Relaxed structures: amorphous SiO2/HfO2 with an oxide layer of 75% Sr and 25% Na

Each slab has the added oxide between SiO2 below and HfO2 above. Learned potentials melted, quenched and relaxed it. DFT then relaxed only its middle, for up to 12 steps.

A slab (Hf24Na2O103Si24Sr6), relaxed in r2SCAN:
159
Lattice="10.5 0 0 0 10.5 0 0 0 29" pbc="T T F"
O 5.884 4.93 5.339
O 6.747 2.186 5.425
O 7.482 9.965 5.492
O 4.007 6.961 5.624
O 6.456 7.503 5.637
O 4.28 2.982 5.788
O 2.08 8.963 5.832
O 2.395 1.121 5.907
Si 5.82 3.424 5.995
O 1.711 3.65 5.991
O 1.597 6.34 5.961
Si 5.43 6.338 6.067
Si 7.099 0.85 6.292
Si 2.645 7.499 6.313
O 8.898 7.745 6.35
Si 7.484 8.54 6.303
Si 2.865 2.581 6.428
O 9.919 5.189 6.411
Si 1.023 4.974 6.602
Si 1.762 10.338 6.662
O 0.201 0.15 6.992
O 5.765 0.5 7.191
Si 9.241 6.435 7.24
O 8.332 1.097 7.312
O 6.34 3.605 7.536
O 5.428 6.012 7.682
O 7.943 5.783 7.931
O 2.886 7.628 7.918
O 7.07 8.876 7.851
O 3.097 2.569 8.028
Si 9.657 0.679 8.122
O 2.472 10.2 8.106
O 1.308 4.886 8.204
Si 6.574 5.019 8.319
O 10.321 6.966 8.361
Si 6.027 9.979 8.442
Si 3.154 8.936 8.84
O 10.076 2.051 8.916
O 4.735 9.194 8.97
O 9.429 10.071 9.191
Si 0.362 5.653 9.306
Na 0.405 8.717 9.494
O 6.616 0.288 9.673
Si 2.853 2.608 9.683
O 9.768 4.567 9.742
O 6.366 4.867 9.867
Sr 4.166 5.743 10.149
Si 10.28 3.028 10.156
O 1.419 3.172 10.245
O 4.047 3.457 10.298
O 2.519 8.576 10.273
O 2.953 1.128 10.425
Sr 6.419 2.448 10.725
O 1.099 6.182 10.661
Sr 8.313 9.821 11.216
O 9.922 8.081 11.342
O 9.414 2.567 11.393
Si 3.498 0.946 11.947
O 4.212 7.582 11.906
Si 2.874 8.51 11.877
O 5.079 0.837 12.044
Si 0.383 7.027 11.959
O 6.503 8.684 12.543
O 2.919 9.987 12.464
O 1.728 7.698 12.664
O 7.597 0.874 13.048
O 2.994 2.056 13.04
O 5.918 6.074 13.14
Si 5.411 7.626 13.088
O 10.258 6.136 13.16
Sr 8.93 2.818 13.657
Hf 6.082 10.391 13.663
O 6.601 3.597 14.212
Si 6.594 5.18 14.366
O 4.789 8.315 14.393
O 8.165 5.599 14.496
Si 9.408 6.64 14.501
O 8.998 8.188 14.53
Si 3.369 1.839 14.62
O 4.715 0.973 14.794
Na 1.878 8.033 15.114
O 2.059 1.246 15.361
O 6.887 10.016 15.496
O 3.609 3.128 15.63
O 9.17 1.446 15.672
O 5.781 5.681 15.689
O 10.325 6.292 15.791
O 2.543 5.873 15.923
Hf 8.768 9.574 16.074
Sr 6.41 2.021 16.426
O 0.271 9.395 16.391
O 0.423 3.409 16.494
Hf 4.154 4.936 16.584
Sr 5.672 8.129 16.731
Si 9.768 2.266 16.925
Hf 2.066 2.188 17.102
Hf 1.004 5.61 17.172
O 8.122 8.008 17.324
O 8.283 0.271 17.727
O 8.64 3.19 17.666
O 2.72 0.361 17.842
O 0.302 1.362 17.887
O 2.464 4.094 17.903
O 1.733 7.55 17.935
O 5.039 3.662 18.01
O 4.353 6.309 18.055
Hf 0.955 9.6 18.178
O 5.581 0.861 18.583
O 10.008 5.603 18.731
O 4.605 8.88 18.904
Hf 8.661 7.514 19.142
Hf 7.338 0.43 19.334
Hf 3.242 7.437 19.284
O 10.052 8.839 19.27
Hf 3.891 0.19 19.436
Hf 3.796 3.969 19.498
Hf 8.786 4.122 19.452
O 3.017 2.174 19.788
O 7.618 5.634 19.788
O 7.779 2.308 19.94
O 7.42 8.995 19.882
O 2.302 9.276 19.875
O 2.654 5.6 19.963
O 0.665 0.423 21.485
O 5.916 0.42 21.487
O 0.661 3.91 21.496
O 5.912 3.91 21.489
O 0.663 7.409 21.485
O 5.914 7.411 21.483
O 3.189 0.413 21.676
O 8.44 0.417 21.684
O 3.186 3.909 21.689
O 8.437 3.914 21.692
O 3.185 7.407 21.674
O 8.437 7.415 21.68
Hf 2.07 2.16 21.975
Hf 7.321 2.164 21.977
Hf 2.069 5.658 21.974
Hf 7.322 5.663 21.972
Hf 2.074 9.161 21.962
Hf 7.324 9.165 21.971
Hf 4.655 0.41 23.067
Hf 9.909 0.414 23.07
Hf 4.657 3.908 23.072
Hf 9.905 3.913 23.079
Hf 4.654 7.408 23.062
Hf 9.906 7.413 23.067
O 0.697 2.16 23.449
O 5.945 2.162 23.447
O 0.696 5.665 23.446
O 5.945 5.662 23.439
O 0.697 9.165 23.43
O 5.945 9.161 23.434
O 3.506 2.156 23.501
O 8.758 2.163 23.506
O 3.507 5.663 23.498
O 8.756 5.668 23.5
O 3.507 9.158 23.488
O 8.758 9.164 23.498

A slab (Hf24Na2O103Si24Sr6), relaxed in r2SCAN:
159
Lattice="10.5 0 0 0 10.5 0 0 0 29" pbc="T T F"
O 0.84 8.941 5.239
O 9.098 7.178 5.482
O 3.725 9.862 5.502
O 5.346 7.885 5.558
O 8.989 4.465 5.744
O 6.382 10.398 5.693
O 1.665 0.791 5.806
O 8.192 1.866 5.899
O 4.191 5.452 5.935
Si 2.143 9.735 5.943
O 2.261 3.598 5.971
O 6.791 5.821 5.959
Si 9.937 8.491 6.018
Si 5.168 9.394 6.126
O 8.937 9.77 6.108
Si 8.383 5.905 6.228
Si 7.77 0.373 6.407
Si 5.375 6.476 6.357
Si 1.586 2.216 6.568
Si 9.028 3.075 6.596
O 0.037 2.566 6.774
Si 2.922 4.879 6.762
O 1.899 6.135 7.001
O 2.336 8.826 7.305
O 10.449 7.977 7.473
Si 1.474 7.513 7.781
O 5.347 9.317 7.755
O 8.534 5.994 7.853
O 7.542 0.557 8.002
O 2.355 1.893 7.955
O 5.153 6.781 7.954
O 8.458 3.424 8.094
O 3.437 4.273 8.193
Si 5.214 8.133 8.869
Si 2.932 2.97 9.008
Si 8.52 4.809 8.964
O 1.561 7.385 9.403
Si 7.378 0.94 9.544
O 10.054 4.879 9.471
Na 9.595 7.375 9.577
O 6.418 2.217 9.713
O 6.566 7.959 9.743
O 3.987 8.171 9.894
O 3.945 2.264 9.978
O 1.847 3.712 9.958
O 8.861 1.223 10.146
O 7.549 5.104 10.183
O 6.719 10.315 10.472
Si 0.498 4.226 10.617
Si 2.568 7.903 10.666
Si 5.284 2.47 10.863
Si 7.151 8.825 11.038
O 8.737 8.57 11.163
O 10.429 2.902 11.296
O 5.522 4.019 11.41
O 2.172 9.244 11.386
Si 9.096 2.06 11.513
Si 7.091 4.482 11.65
O 0.478 5.412 11.7
Na 0.094 9.825 11.739
O 7.884 3.06 11.794
O 2.675 6.69 11.784
O 5.153 1.611 12.178
O 6.42 8.613 12.441
O 9.397 1.006 12.704
Sr 4.361 9.943 12.707
Si 1.529 6.037 12.797
O 7.296 5.372 12.928
Sr 8.628 7.354 13.36
O 2.119 4.7 13.599
O 0.758 7.017 13.768
O 0.649 2.372 14.048
Sr 4.877 3.329 13.992
Si 9.685 1.657 14.229
O 8.465 2.62 14.524
Si 1.45 3.637 14.723
O 4.586 0.729 14.793
O 9.617 0.406 15.255
O 2.827 2.978 15.309
Sr 7.016 0.979 15.63
O 8.775 6.992 15.678
O 0.496 4.32 15.788
Sr 8.232 4.588 15.829
O 1.737 10.423 15.82
Hf 3.181 1.154 16.085
O 6.008 3.331 16.143
Sr 0.867 6.752 16.407
Hf 0.14 0.291 17.042
O 7.073 9.409 17.031
Hf 8.228 7.828 17.332
O 10.049 8.838 17.301
O 9.627 2.044 17.501
O 4.467 1.189 17.663
O 1.719 1.635 17.814
O 6.987 6.232 17.769
O 9.492 5.002 17.87
O 6.965 1.478 18.032
O 1.872 4.982 18.044
Hf 5.632 3.114 18.083
O 1.902 8.522 18.109
O 4.859 5.108 18.241
Hf 0.363 3.551 18.253
O 5.14 8.15 18.407
Hf 5.846 10.188 18.512
Si 5.568 6.547 18.822
O 9.742 0.042 19.124
O 9.17 7.267 19.165
Hf 8.486 1.565 19.437
Hf 0.199 8.61 19.36
Hf 2.85 1.375 19.531
O 4.108 3.011 19.455
O 6.972 3.606 19.543
Hf 3.127 4.838 19.523
Hf 8.308 5.247 19.495
Hf 3.218 8.416 19.599
O 4.159 10.257 19.694
O 9.501 3.361 19.787
O 4.125 6.611 19.874
O 1.654 3.226 19.976
O 7.013 10.463 20.014
O 6.67 6.511 20.058
O 1.48 7.104 20.087
O 1.629 10.183 20.057
O 8.088 1.577 21.646
O 8.091 5.063 21.646
O 8.086 8.565 21.645
O 2.839 1.566 21.654
O 2.841 5.072 21.653
O 2.838 8.568 21.654
O 0.314 1.571 21.84
O 5.562 1.571 21.841
O 0.317 5.071 21.845
O 5.565 5.069 21.839
O 0.311 8.57 21.84
O 5.56 8.57 21.841
Hf 1.434 3.32 22.137
Hf 6.685 3.32 22.131
Hf 1.433 6.821 22.138
Hf 6.68 6.82 22.128
Hf 1.431 10.32 22.136
Hf 6.677 10.32 22.129
Hf 4.099 1.568 23.236
Hf 9.346 1.569 23.23
Hf 4.101 5.068 23.234
Hf 9.346 5.067 23.232
Hf 4.096 8.568 23.237
Hf 9.344 8.568 23.229
O 2.81 3.321 23.606
O 8.057 3.322 23.607
O 2.808 6.821 23.61
O 8.056 6.817 23.598
O 2.805 10.318 23.608
O 8.054 10.321 23.594
O 5.252 3.319 23.659
O 10.499 3.318 23.66
O 5.25 6.818 23.657
O 10.496 6.821 23.662
O 5.247 10.32 23.661
O 10.494 10.319 23.658

A slab (Hf24Na2O103Si24Sr6), relaxed in r2SCAN:
159
Lattice="10.5 0 0 0 10.5 0 0 0 29" pbc="T T F"
O 9.739 0.756 5.285
O 1.187 9.284 5.415
O 9.006 8.667 5.613
O 8.738 3.546 5.712
O 8.251 6.157 5.697
Si 10.173 9.781 5.872
O 3.973 8.956 6.014
O 6.047 0.08 6.13
O 2.245 6.961 6.072
Si 9.345 2.083 6.196
O 5.645 2.652 6.222
O 3.972 4.904 6.221
O 6.487 8.022 6.284
Si 2.411 8.58 6.287
Si 8.047 7.609 6.41
Si 8.325 4.835 6.634
O 3.032 2.526 6.74
Si 5.438 9.182 6.69
Si 6.451 1.424 6.934
O 0.265 2.458 6.862
Si 4.377 3.445 6.854
Si 2.793 5.747 7
O 8.058 1.578 7.056
Si 1.647 2.975 7.494
O 1.712 4.614 7.472
O 6.914 4.845 7.481
O 10.213 9.863 7.493
O 9.506 5.06 7.747
O 2.159 9.079 7.823
O 8.411 7.379 8.019
O 3.34 6.514 8.313
O 5.422 9.258 8.333
O 4.755 3.789 8.414
O 0.404 7.352 8.416
Si 0.667 8.96 8.437
O 5.941 1.275 8.467
Si 9.608 6.411 8.645
O 1.731 2.239 8.924
Si 6.05 4.673 8.862
Na 3.245 0.378 9.341
Si 6.15 10.371 9.363
O 5.462 5.974 9.593
Si 3.924 6.467 9.815
O 7.594 9.999 9.774
O 7.17 4.042 9.889
O 0.634 9.451 9.957
O 9.873 2.079 10.088
O 9.198 5.977 10.132
Si 0.889 2.244 10.335
O 3.914 7.907 10.534
O 5.263 0.319 10.711
O 3.035 5.421 10.674
Si 8.15 4.939 10.838
O 1.556 0.982 11.203
O 1.417 3.488 11.22
Sr 8.529 0.779 11.421
Si 0.996 9.946 11.476
O 9.072 4.037 11.819
O 7.123 5.764 11.762
Si 2.175 4.778 11.893
Si 3.61 8.259 12.125
O 2.258 9.176 12.068
Si 5.133 0.312 12.388
O 0.826 5.585 12.452
O 10.293 9.932 12.51
O 4.757 9.271 12.688
O 4.164 1.442 12.917
Na 5.174 3.525 12.876
Si 10.012 4.739 12.982
O 3.389 6.977 12.98
O 6.65 0.659 13.116
O 3.005 4.19 13.129
Si 7.289 5.914 13.384
O 8.992 5.917 13.6
Sr 1.899 2.079 13.703
O 6.717 7.385 13.727
O 10.35 3.659 14.094
O 6.694 4.659 14.188
Sr 9.933 8.14 14.455
Si 7.006 0.345 14.74
Sr 2.989 5.881 14.894
O 8.047 9.612 14.891
O 5.644 10.171 15.322
Hf 6.493 8.184 15.506
O 7.578 1.607 15.629
Sr 8.496 4.132 15.728
O 1.203 7.159 15.846
O 4.758 7.183 15.947
O 8.069 6.946 16.036
O 1.891 2.266 16.103
Sr 4.73 1.46 16.987
O 10.043 0.17 17.546
O 6.588 0.119 17.73
O 2.771 0.303 17.682
Hf 8.234 1.229 17.692
Hf 1.138 1.558 17.689
O 9.92 5.437 17.657
O 2.939 5.788 17.713
Hf 0.99 6.833 17.704
O 6.502 8.037 17.697
O 6.414 5.479 17.773
O 9.827 8.009 17.779
O 9.734 2.72 17.878
Hf 4.818 6.763 17.876
Hf 8.187 6.835 18.053
O 7.156 2.807 18.232
O 4.476 3.281 18.7
O 1.461 3.113 19.012
O 1.466 8.359 18.983
O 4.455 8.355 19.033
Hf 10.092 4.206 19.217
Hf 9.987 9.44 19.22
Hf 6.261 4.168 19.254
Hf 2.965 4.424 19.264
Hf 6.37 9.44 19.259
Hf 2.952 9.727 19.297
O 8.334 0.366 19.643
O 8.149 8.284 19.562
O 8.233 5.269 19.661
O 1.121 5.561 19.695
O 1.116 0.324 19.752
O 4.744 0.274 19.78
O 4.686 5.619 19.769
O 2.954 4.375 21.381
O 6.442 4.372 21.384
O 9.93 4.374 21.378
O 2.964 9.627 21.374
O 6.454 9.624 21.379
O 9.944 9.625 21.376
O 2.95 1.654 21.567
O 6.448 1.654 21.576
O 9.945 1.653 21.569
O 2.952 6.901 21.577
O 6.448 6.903 21.582
O 9.947 6.9 21.576
Hf 1.199 0.543 21.854
Hf 4.701 0.539 21.858
Hf 8.196 0.539 21.86
Hf 1.197 5.794 21.861
Hf 4.7 5.789 21.87
Hf 8.194 5.788 21.867
Hf 2.946 3.125 22.962
Hf 6.444 3.126 22.969
Hf 9.942 3.126 22.961
Hf 2.955 8.38 22.962
Hf 6.453 8.379 22.968
Hf 9.95 8.377 22.962
O 1.189 4.424 23.328
O 4.694 4.422 23.346
O 8.188 4.423 23.345
O 1.205 9.678 23.325
O 4.705 9.676 23.337
O 8.201 9.675 23.339
O 1.195 1.985 23.379
O 4.692 1.979 23.385
O 8.197 1.979 23.387
O 1.201 7.238 23.385
O 4.7 7.234 23.393
O 8.203 7.232 23.391

A slab (Hf24Na2O103Si24Sr6), relaxed in r2SCAN:
159
Lattice="10.5 0 0 0 10.5 0 0 0 29" pbc="T T F"
O 0.157 7.94 5.445
O 8.508 2.124 5.478
O 2.84 7.321 5.528
O 8 7.351 5.488
O 0.565 1.267 5.632
O 2.162 9.77 5.642
O 5.884 2.443 5.717
O 5.411 6.386 5.693
O 3.276 1.653 5.848
O 7.429 4.682 5.846
O 9.048 9.944 5.843
Si 1.643 8.293 6.025
Si 9.534 1 6.11
Si 9.2 8.319 6.094
Si 7.337 3.072 6.151
Si 6.974 6.236 6.164
Si 1.981 0.748 6.257
Si 3.934 6.487 6.387
O 3.195 5.057 6.612
Si 4.66 1.943 6.667
O 4.979 0.571 7.483
O 1.437 8.235 7.622
O 9.583 1.3 7.714
O 9.196 7.953 7.697
O 7.467 2.858 7.759
O 4.41 3.12 7.756
O 7.012 6.582 7.765
O 4.149 7.168 7.829
O 1.915 0.639 7.903
Si 3.121 4.091 7.9
O 1.792 3.168 8.032
O 7.395 0.229 8.329
Si 8.22 1.629 8.517
Si 5.835 0.018 8.736
Si 8.152 7.243 8.726
Si 1.863 1.843 8.994
O 0.99 6.195 9.131
Si 1.486 7.762 9.171
O 5.344 9.052 9.159
O 3.296 4.902 9.285
Si 4.47 7.698 9.275
O 8.903 5.944 9.424
Na 7.367 4.298 9.786
O 3.202 1.977 9.867
O 2.98 7.987 9.869
O 7.757 8.171 9.94
O 5.591 1.061 9.973
O 8.156 2.101 10.043
O 0.699 1.708 10.092
O 5.196 6.489 10.087
Si 10.354 5.62 10.154
O 0.497 8.52 10.204
O 5.232 3.734 10.421
O 10.248 4.034 10.395
Si 4.315 5.144 10.539
Si 4.617 2.204 10.569
Si 0.262 2.745 11.291
O 7.971 10.301 11.274
Si 8.127 1.349 11.531
Si 7.801 8.684 11.533
O 0.119 6.336 11.569
Si 0.269 7.976 11.775
O 3.772 5.429 11.978
O 9.511 1.993 12.081
O 4.381 1.993 12.15
O 9.256 8.374 12.225
O 6.543 8.164 12.305
O 6.929 1.843 12.479
O 1.225 3.144 12.463
O 1.411 8.428 12.771
Sr 4.205 7.968 12.929
Si 5.516 1.401 13.208
O 5.184 10.398 13.563
Sr 3.173 3.785 13.686
O 5.377 2.365 14.523
Sr 10.011 2.96 14.471
O 7.994 4.228 14.531
O 9.411 0.6 14.787
O 2.588 6.077 14.784
Sr 0.719 9.416 14.905
O 5.09 5.148 15.12
O 2.233 0.765 15.503
Hf 6.553 3.773 15.566
O 1.693 3.577 15.72
Si 3.963 6.165 15.666
O 4.473 7.685 15.728
Na 6.813 7.696 15.841
Sr 4.829 0.171 15.941
O 0.208 7.295 16.278
Hf 1.233 5.58 16.379
Hf 8.687 0.564 16.545
O 7.321 2.134 16.622
O 7.114 9.804 16.751
Hf 1.815 1.954 16.919
O 10.158 4.487 16.934
O 3.319 5.534 17.099
O 10.022 9.596 17.316
O 10.339 1.647 17.38
O 6.726 4.437 17.566
O 3.383 9.997 17.664
O 3.596 2.476 17.821
O 6.817 7.558 18.116
Hf 10.22 7.71 18.279
O 1.133 6.154 18.394
Sr 3.409 7.749 18.428
O 5.731 0.867 18.594
Hf 6.99 2.464 18.618
O 8.324 0.806 18.801
Hf 6.924 9.539 18.78
Hf 3.623 4.319 18.854
Hf 10.259 4.553 18.888
O 9.002 6.167 18.946
Hf 10.439 0.167 19.025
O 1.724 1.026 19.046
Hf 6.838 5.846 19.002
Hf 3.764 0.561 19.137
O 4.855 5.916 19.186
O 1.143 8.79 19.306
O 1.672 3.773 19.38
O 5.274 3.339 19.522
O 8.583 3.493 19.455
O 8.802 8.854 19.465
O 5.067 9.089 19.54
O 3.388 4.864 21.078
O 6.885 4.871 21.075
O 10.386 4.865 21.073
O 3.389 10.113 21.077
O 6.886 10.12 21.073
O 10.383 10.116 21.074
O 3.386 2.335 21.269
O 6.885 2.343 21.268
O 10.387 2.338 21.27
O 3.385 7.585 21.271
O 6.886 7.593 21.274
O 10.386 7.588 21.264
Hf 1.637 3.452 21.559
Hf 5.135 3.456 21.559
Hf 8.636 3.456 21.556
Hf 1.636 8.701 21.556
Hf 5.134 8.704 21.561
Hf 8.636 8.707 21.557
Hf 3.385 0.866 22.661
Hf 6.885 0.87 22.658
Hf 10.384 0.867 22.659
Hf 3.385 6.116 22.663
Hf 6.885 6.119 22.662
Hf 10.385 6.118 22.656
O 1.635 4.822 23.03
O 5.137 4.823 23.034
O 8.636 4.824 23.03
O 1.634 10.072 23.028
O 5.137 10.073 23.034
O 8.636 10.074 23.032
O 1.635 2.013 23.088
O 5.135 2.015 23.085
O 8.634 2.017 23.083
O 1.633 7.264 23.085
O 5.133 7.265 23.089
O 8.639 7.266 23.084

A slab (Hf24Na2O103Si24Sr6), relaxed in r2SCAN:
159
Lattice="10.5 0 0 0 10.5 0 0 0 29" pbc="T T F"
O 2.934 7.616 5.209
O 2.021 5.082 5.363
O 2.283 10.496 5.577
O 10.009 3.853 5.728
O 4.697 5.555 5.767
Si 3.159 6.142 5.893
O 1.854 2.555 5.983
O 7.084 4.106 5.984
Si 2.674 8.983 6.091
Si 1.091 3.98 6.161
O 6.705 0.15 6.342
O 4.266 1.364 6.549
O 9.384 10.019 6.538
Si 2.622 1.268 6.561
Si 8.585 3.684 6.574
Si 6.032 5.204 6.657
O 4.204 9.258 6.669
Si 5.177 0.056 6.948
O 8.49 2.088 6.918
O 6.965 6.523 6.911
O 1.292 8.655 6.923
Si 8.154 0.487 7.069
O 9.471 7.399 7.141
Si 10.236 8.835 7.334
O 2.877 6.383 7.48
O 1.141 4.42 7.727
O 8.774 4.814 7.755
Si 8.352 6.4 7.773
O 2.164 1.002 8.121
O 5.543 4.683 8.131
Si 2.068 5.465 8.544
O 5.476 10.496 8.511
O 8.065 0.122 8.647
O 10.206 9.215 8.915
O 4.092 2.6 9.304
O 7.776 6.416 9.347
Si 4.689 4.124 9.367
O 1.204 6.474 9.44
Si 2.683 1.746 9.521
O 3.284 4.948 9.544
Si 6.709 0.023 9.565
O 1.469 2.705 10.002
O 5.875 4.419 10.472
Si 10.22 9.056 10.495
O 6.478 9.248 10.523
O 7.022 1.256 10.593
O 10.32 4.78 10.648
Si 6.91 5.79 10.609
O 3.029 0.662 10.664
O 9.524 2.248 10.825
Si 0.441 6.293 10.899
O 5.695 6.83 10.91
O 9.844 7.538 10.899
O 3.858 8.658 10.858
Si 0.277 3.277 10.976
O 1.208 9.415 11.055
O 9.224 10.165 11.153
Si 8.456 1.148 11.417
Si 5.401 8.357 11.366
Si 2.771 9.729 11.42
O 7.84 5.45 11.872
Na 3.517 5.984 11.856
O 1.337 6.439 12.175
O 0.894 3.184 12.465
Na 5.922 3.423 12.468
O 5.472 8.483 12.945
Sr 0.434 0.647 13.028
O 8.274 1.214 12.969
O 2.828 9.86 13.018
O 4.009 4.208 13.363
Si 8.163 5.37 13.549
O 9.655 4.64 13.774
Si 0.501 3.724 14.006
O 6.954 4.517 14.153
O 8.291 6.842 14.19
Sr 7.807 9.48 14.2
O 3.527 6.704 14.297
O 10.201 9.508 14.436
Si 3.297 5.073 14.487
Sr 0.524 7.246 14.467
Hf 3.993 8.825 14.532
O 1.638 4.787 14.559
O 0.44 2.353 14.813
O 5.391 10.237 14.92
Sr 5.806 2.794 15.538
O 2.364 8.905 15.801
O 3.891 4.669 15.983
Sr 6.237 6.31 15.958
Sr 0.746 0.249 16.14
O 7.368 1.043 16.326
O 4.746 8.343 16.391
O 7.473 8.796 16.684
Hf 5.862 10.107 16.932
O 4.401 1.082 16.955
O 7.109 4.156 17.016
O 1.878 6.621 17.631
Hf 3.109 8.338 17.729
O 1.887 3.115 17.814
Hf 3.207 4.896 17.905
O 9.62 6.53 17.885
O 9.518 10.367 17.926
Hf 8.269 1.463 18.003
O 9.502 3.162 18.005
O 4.407 6.481 18.152
O 2.048 10.212 18.224
Hf 8.315 4.891 18.312
O 7.141 6.65 18.324
Hf 8.506 8.249 18.283
Hf 3.215 1.623 18.367
O 6.692 0.6 18.815
O 4.401 3.487 18.777
O 4.921 9.11 18.798
Hf 0.51 3.287 19.422
Hf 0.751 6.638 19.379
O 10.318 8.425 19.412
Hf 5.641 7.198 19.589
O 2.013 4.893 19.656
Hf 0.299 10.354 19.666
O 1.599 1.555 19.848
O 2.567 7.947 19.792
O 7.309 4.214 19.933
O 9.892 4.973 19.945
O 7.356 8.756 19.888
O 4.213 1.205 20.008
O 9.484 1.491 19.959
Hf 5.479 3.504 20.607
Hf 5.65 10.299 20.579
O 4.674 5.516 20.713
O 7.049 6.633 21.117
O 6.468 1.822 21.163
O 5.035 8.175 21.334
O 1.507 9.984 21.333
O 1.143 3.339 21.458
O 1.361 6.599 21.473
O 9.518 9.959 21.456
Hf 2.719 1.347 21.595
Hf 8.325 1.205 21.747
O 3.767 3.166 21.747
Hf 8.358 5.027 21.712
O 9.404 6.817 21.71
Hf 2.661 4.96 21.772
Hf 2.95 8.384 21.781
O 9.013 3.123 21.951
O 3.946 10.308 22.019
Hf 8.02 8.327 22.118
O 7.017 10.12 22.115
O 6.448 4.54 22.492
Hf 5.575 6.404 22.571
O 3.58 6.551 22.833
Hf 0.326 10.057 23.045
Hf 0.15 3.172 23.152
Hf 0.264 6.71 23.171
O 1.538 1.389 23.258
O 9.534 1.207 23.439
O 1.619 8.435 23.411
O 1.53 4.815 23.481
O 9.554 4.998 23.492
O 6.851 7.53 23.523
O 9.592 8.467 23.596

A slab (Hf24Na2O103Si24Sr6), relaxed in r2SCAN:
159
Lattice="10.5 0 0 0 10.5 0 0 0 29" pbc="T T F"
O 0.076 7.246 5.207
O 2.615 6.814 5.383
O 7.717 6.801 5.737
O 3.907 4.44 5.788
O 1.752 9.341 5.849
O 5.443 2.107 5.874
O 6.523 4.466 5.925
O 3.986 0.092 6.034
O 5.176 6.732 6.026
Si 1.427 7.761 5.959
Si 9.23 7.217 6.137
Si 3.738 6.014 6.216
O 6.92 10.473 6.22
O 9.103 8.836 6.322
Si 5.208 3.607 6.351
Si 6.545 5.991 6.493
Si 5.449 0.635 6.553
Si 2.524 10.424 6.781
O 1.488 1.186 7.007
Si 8.323 10.082 6.99
O 9.348 0.839 7.192
O 10.342 3.313 7.221
O 9.539 5.99 7.181
O 1.266 7.563 7.576
Si 0.108 1.765 7.702
O 3.376 6.123 7.801
O 5.057 3.62 7.967
Si 10.142 4.735 8.001
O 6.45 5.825 8.143
O 5.37 0.556 8.173
O 2.964 9.984 8.3
O 7.96 9.428 8.417
O 1.083 5.178 8.612
Si 2.001 6.512 8.572
Si 5.653 4.68 9.031
Si 4.172 0.146 9.179
O 9.065 4.635 9.197
O 0.422 2.077 9.325
O 3.51 1.5 9.714
O 6.666 3.453 9.741
Si 7.801 9.727 10.002
O 2.248 7.099 10.069
O 4.811 5.262 10.222
O 7.146 0.699 10.374
O 10.025 6.895 10.416
O 4.638 9.679 10.37
O 9.366 9.6 10.539
Si 9.422 5.36 10.583
O 7.103 8.359 10.646
Si 6.66 2.271 10.819
Si 0.646 2.756 10.813
O 0.046 4.289 11.15
Si 3.545 1.861 11.271
Si 9.902 8.279 11.292
O 2.217 2.829 11.387
O 8.056 5.732 11.406
O 5.128 2.263 11.533
Si 2.086 7.387 11.665
O 10.305 1.787 11.788
Si 7.435 7.239 11.812
O 7.746 2.703 11.95
O 0.863 8.486 11.957
Si 4.269 9.618 11.96
O 3.3 0.497 12.18
O 3.399 8.238 12.19
Sr 4.436 5.366 12.503
O 8.806 7.981 12.484
O 1.909 6.132 12.651
Si 9.071 2.191 12.773
O 6.383 6.96 12.946
O 5.424 9.762 13.02
O 8.663 0.948 13.688
O 9.576 3.48 13.679
O 4.151 3.455 14.026
Na 7.877 5.362 13.981
Sr 7.549 9.376 14.309
Hf 0.606 4.895 14.361
Sr 4.421 0.848 14.604
O 9.987 6.352 14.588
Sr 0.766 8.445 14.766
Si 5.13 3.668 15.266
O 6.122 2.406 15.445
O 6.014 5.068 15.354
O 2.245 5.506 15.432
Na 4.36 8.026 15.629
Sr 8.573 2.208 15.709
O 2.657 9.805 15.66
O 9.589 9.561 15.978
O 5.827 9.687 15.963
O 0.01 4.068 16.109
O 4.283 3.936 16.693
O 7.855 3.996 17.21
Hf 2.73 5.188 17.299
O 4.238 1.19 17.424
O 0.788 1.153 17.453
Hf 6.164 5.089 17.452
Hf 9.569 5.067 17.541
O 4.375 6.442 17.478
O 7.835 6.464 17.468
Hf 2.544 10.435 17.48
O 7.854 0.544 17.589
O 0.846 6.218 17.625
Hf 9.748 10.221 17.797
Hf 5.907 10.359 17.771
O 1.171 9.092 18.135
O 3.959 9.21 18.267
O 2.48 3.587 18.646
O 10.003 3.681 18.852
O 5.666 3.755 18.872
O 6.318 8.725 18.898
O 9.388 8.675 19.023
Hf 4.256 2.382 19.094
Sr 7.797 2.491 19.064
Hf 0.855 2.282 19.174
Hf 0.709 7.466 19.164
Hf 7.824 7.456 19.189
Hf 4.477 7.555 19.176
O 2.62 6.613 19.542
O 9.789 0.985 19.628
O 2.569 1.072 19.606
O 5.804 1.051 19.584
O 9.55 6.213 19.601
O 6.091 6.261 19.587
O 0.826 2.219 21.299
O 4.317 2.219 21.299
O 7.823 2.214 21.296
O 0.829 7.466 21.28
O 4.312 7.467 21.281
O 7.823 7.46 21.278
O 0.824 4.937 21.492
O 4.324 4.938 21.492
O 7.824 4.932 21.482
O 0.827 10.191 21.482
O 4.323 10.191 21.482
O 7.824 10.187 21.475
Hf 2.574 0.81 21.779
Hf 6.075 0.804 21.774
Hf 9.576 0.804 21.775
Hf 6.075 6.048 21.766
Hf 9.574 6.048 21.765
Hf 2.574 6.054 21.77
Hf 0.824 3.467 22.886
Hf 4.324 3.468 22.885
Hf 7.824 3.465 22.882
Hf 0.826 8.714 22.866
Hf 4.322 8.716 22.867
Hf 7.825 8.713 22.861
O 2.573 7.421 23.245
O 6.072 7.42 23.232
O 9.575 7.417 23.233
O 2.573 2.172 23.261
O 6.074 2.169 23.252
O 9.574 2.167 23.254
O 2.574 4.616 23.305
O 6.077 4.614 23.304
O 9.571 4.612 23.303
O 2.575 9.864 23.298
O 6.076 9.86 23.293
O 9.573 9.857 23.291
